Relaxed structures: I4/mcm Co2B(101) on I4/mcm CuAl2(101)

3 cells of Co2B(101) on 2 of CuAl2(101), with [010] along [1-1-1]; the film is strained by −0.9% and −3.1% in the plane and +2.2% along its normal. The learned potential PET-MAD placed the film on the substrate, for up to three pairs of terminations. DFT then relaxed up to 6 Å on each side of the interface, with the rest of the substrate held and the rest of the film rigid, and the same atoms of each slab alone.

The interface (28 Al, 21 B, 42 Co and 14 Cu atoms), relaxed in r2SCAN+rVV10:
105
Lattice="4.8661 0 0 2.3588 9.442 0 0 0 38.4" pbc="T T F"
Al 2.138 3.752 7.416
Al 3.317 8.473 7.416
Cu 1.773 1.366 7.611
Cu 2.953 6.087 7.611
Al 4.228 1.976 7.988
Al 5.408 6.697 7.988
Al 4.152 4.458 9.176
Al 5.332 9.18 9.176
Cu 0.515 0.364 9.532
Cu 1.694 5.085 9.532
Al 1.701 2.562 9.89
Al 2.88 7.283 9.89
Al 4.077 1.953 11.043
Al 5.257 6.674 11.043
Cu 5.334 4.157 11.406
Cu 6.513 8.878 11.406
Al 1.725 0.112 11.73
Al 2.905 4.833 11.73
Al 1.695 2.533 12.915
Al 2.874 7.254 12.915
Cu 4.128 3.224 13.255
Cu 5.307 7.944 13.255
Al 4.208 0.696 13.595
Al 5.388 5.417 13.595
Al 1.678 0.098 14.761
Al 2.899 4.804 14.832
Cu 2.903 2.281 15.142
Cu 4.159 6.995 15.151
Al 5.333 2.916 15.45
Al 6.578 7.587 15.433
Al 4 0.588 16.58
Al 5.526 5.302 16.602
Cu 1.612 1.309 17.016
Cu 3.071 6.034 17.081
Al 3.67 8.369 17.259
Al 3.13 3.337 17.403
Al 5.548 2.828 18.746
Cu 4.883 0.442 18.836
Cu 1.98 4.866 18.891
Al 4.413 5.205 19.038
Al 2.534 0.838 19.36
Al 2.451 7.241 19.439
Co 3.438 2.899 20.353
Co 3.431 9.014 20.735
Co 5.786 5.989 20.762
B 4.289 0.96 20.889
B 1.722 4.065 20.866
Co 1.034 2.149 21.029
B 4.228 7.208 20.965
Co 5.844 8.499 20.983
Co 3.344 5.359 21.115
Co 2.647 0.982 22.172
Co 5.006 4.103 22.2
B 4.257 2.231 22.321
Co 2.54 7.279 22.268
B 1.754 5.365 22.5
B 4.212 8.532 22.517
Co 2.614 3.473 22.663
Co 0.184 0.374 22.755
Co 4.974 6.665 22.823
Co 0.975 2.317 23.852
Co 3.354 5.424 23.865
Co 5.792 8.62 23.877
B 1.798 0.437 24.105
B 4.197 3.572 24.112
B 1.744 6.722 24.14
Co 3.413 1.7 24.35
Co 5.81 4.827 24.382
Co 3.361 7.997 24.398
Co 0.186 0.488 25.485
Co 2.595 3.635 25.485
Co 5.003 6.783 25.485
B 1.79 1.768 25.753
B 4.198 4.915 25.753
B 6.606 8.062 25.753
Co 5.032 3.047 26.02
Co 2.575 6.195 26.02
Co 4.983 9.342 26.02
Co 3.402 1.833 27.126
Co 5.811 4.98 27.126
Co 3.353 8.127 27.126
B 1.779 3.112 27.394
B 4.187 6.26 27.394
B 6.596 9.407 27.394
Co 0.974 1.245 27.662
Co 3.382 4.392 27.662
Co 5.791 7.539 27.662
Co 2.623 0.03 28.768
Co 5.031 3.177 28.768
Co 2.574 6.325 28.768
B 4.226 1.31 29.035
B 1.768 4.457 29.035
B 4.177 7.604 29.035
Co 2.603 2.589 29.303
Co 5.011 5.737 29.303
Co 2.553 8.884 29.303
Co 0.973 1.375 30.409
Co 3.381 4.522 30.409
Co 5.79 7.669 30.409
B 4.216 2.654 30.677
B 1.758 5.801 30.677
B 4.166 8.949 30.677
Co 3.411 0.786 30.944
Co 5.819 3.934 30.944
Co 3.361 7.081 30.944

The strained slab of I4/mcm Co2B(101) alone (21 B and 42 Co atoms), relaxed in r2SCAN+rVV10:
63
Lattice="4.8661 0 0 2.3588 9.442 0 0 0 24" pbc="T T F"
Co 3.412 2.787 6.866
Co 5.82 5.935 6.866
Co 3.362 9.082 6.866
B 4.236 0.932 7.165
B 1.778 4.08 7.165
B 4.186 7.227 7.165
Co 0.991 2.171 7.319
Co 3.4 5.319 7.319
Co 5.808 8.466 7.319
Co 2.635 0.954 8.454
Co 5.043 4.102 8.454
Co 2.585 7.249 8.454
B 4.261 2.219 8.697
B 1.803 5.367 8.697
B 4.212 8.514 8.697
Co 0.202 0.346 8.988
Co 2.61 3.493 8.988
Co 5.019 6.64 8.988
Co 0.985 2.297 10.109
Co 3.393 5.445 10.109
Co 5.802 8.592 10.109
B 1.817 0.426 10.361
B 4.226 3.574 10.361
B 1.768 6.721 10.361
Co 3.426 1.692 10.62
Co 5.834 4.84 10.62
Co 3.376 7.987 10.62
Co 0.209 0.491 11.732
Co 2.618 3.639 11.732
Co 5.026 6.786 11.732
B 1.812 1.771 12
B 4.221 4.918 12
B 6.629 8.066 12
Co 5.055 3.051 12.268
Co 2.597 6.198 12.268
Co 5.006 9.345 12.268
Co 3.425 1.836 13.374
Co 5.834 4.983 13.374
Co 3.376 8.131 13.374
B 1.802 3.116 13.641
B 4.21 6.263 13.641
B 6.619 9.41 13.641
Co 0.997 1.248 13.909
Co 3.405 4.395 13.909
Co 5.813 7.543 13.909
Co 2.646 0.033 15.015
Co 5.054 3.181 15.015
Co 2.596 6.328 15.015
B 4.249 1.313 15.283
B 1.791 4.46 15.283
B 4.2 7.608 15.283
Co 2.626 2.593 15.55
Co 5.034 5.74 15.55
Co 2.576 8.887 15.55
Co 0.996 1.378 16.656
Co 3.404 4.525 16.656
Co 5.812 7.672 16.656
B 4.239 2.657 16.924
B 1.781 5.805 16.924
B 4.189 8.952 16.924
Co 3.433 0.79 17.192
Co 5.842 3.937 17.192
Co 3.384 7.085 17.192
